Crystal record: HfPdCuGe2 (I-4m2)

This crystal was modelled from HfPdCuSi2 (I-4m2; itself a constructed crystal) by replacing Si by Ge.

Structure relaxed by r2SCAN in our DFT code. Relaxed separately: PBEsol (our DFT code), the machine-learned potential PET-OMat-S and LDA (VASP).

Computing times, on virtual CPUs of a shared AMD EPYC server
Method | k-points | One run
r2SCAN (our DFT code) | 10×10×10 | 74 s on 1 CPU
PBEsol (our DFT code) | 10×10×10 | 67 s on 1 CPU
LDA (VASP) | 10×10×10 | not given
r2SCAN+SOC (our DFT code) | 10×10×10 | 85 s on 2 CPUs
HSE12s+SOC (our DFT code) | 8×8×8 | 3.2 min on 16 CPUs
PET-OMat-S | n/a | under 1 s on 1 CPU
One run is the wall time to compute the 5-atom cell from scratch, at fixed geometry with those k-points, plus any analysis of its bands, orbitals and charges, which differs between methods.

The density of states is a broadened average over interpolated bands, and can be 20% or more from the value at the Fermi level itself.

The crystal is tetragonal (I-4m2). Its primitive cell in extended XYZ format, in Å:
5
Lattice="0 -3.8405 0 -3.8405 0 0 1.9202 -1.9202 -5.3998" pbc="T T T"
Ge -1.92 -1.92 -1.186
Ge 0 -3.84 -4.214
Cu -1.92 -3.84 -2.7
Pd 0 -1.92 -2.7
Hf 0 0 0

At 0 K, r2SCAN finds no imaginary vibration at the zone centre, though PET-OMat-S finds it unstable, with imaginary vibration in a supercell of 40 atoms (down to 26i cm⁻¹).

Formation energy (eV/atom): r2SCAN gives −0.373, PBEsol gives −0.418, PET-OMat-S gives −0.351
Volume per atom (Å³): r2SCAN gives 15.93, PBEsol gives 15.68, PET-OMat-S gives 16.26, LDA gives 15.29
Bulk modulus (GPa): PBEsol gives 153, PET-OMat-S gives 136
Density of states at E_F (states/eV per atom): r2SCAN gives 0.25, PBEsol gives 0.26, LDA gives 0.26
Shear modulus (GPa): PBEsol gives 41, PET-OMat-S gives 24
Highest phonon at Γ (cm⁻¹): r2SCAN gives 319, PBEsol gives 322, PET-OMat-S gives 302

It has no band gap in r2SCAN, and the states at the Fermi level are mainly Hf d and Ge p. It has none in HSE12s+SOC either.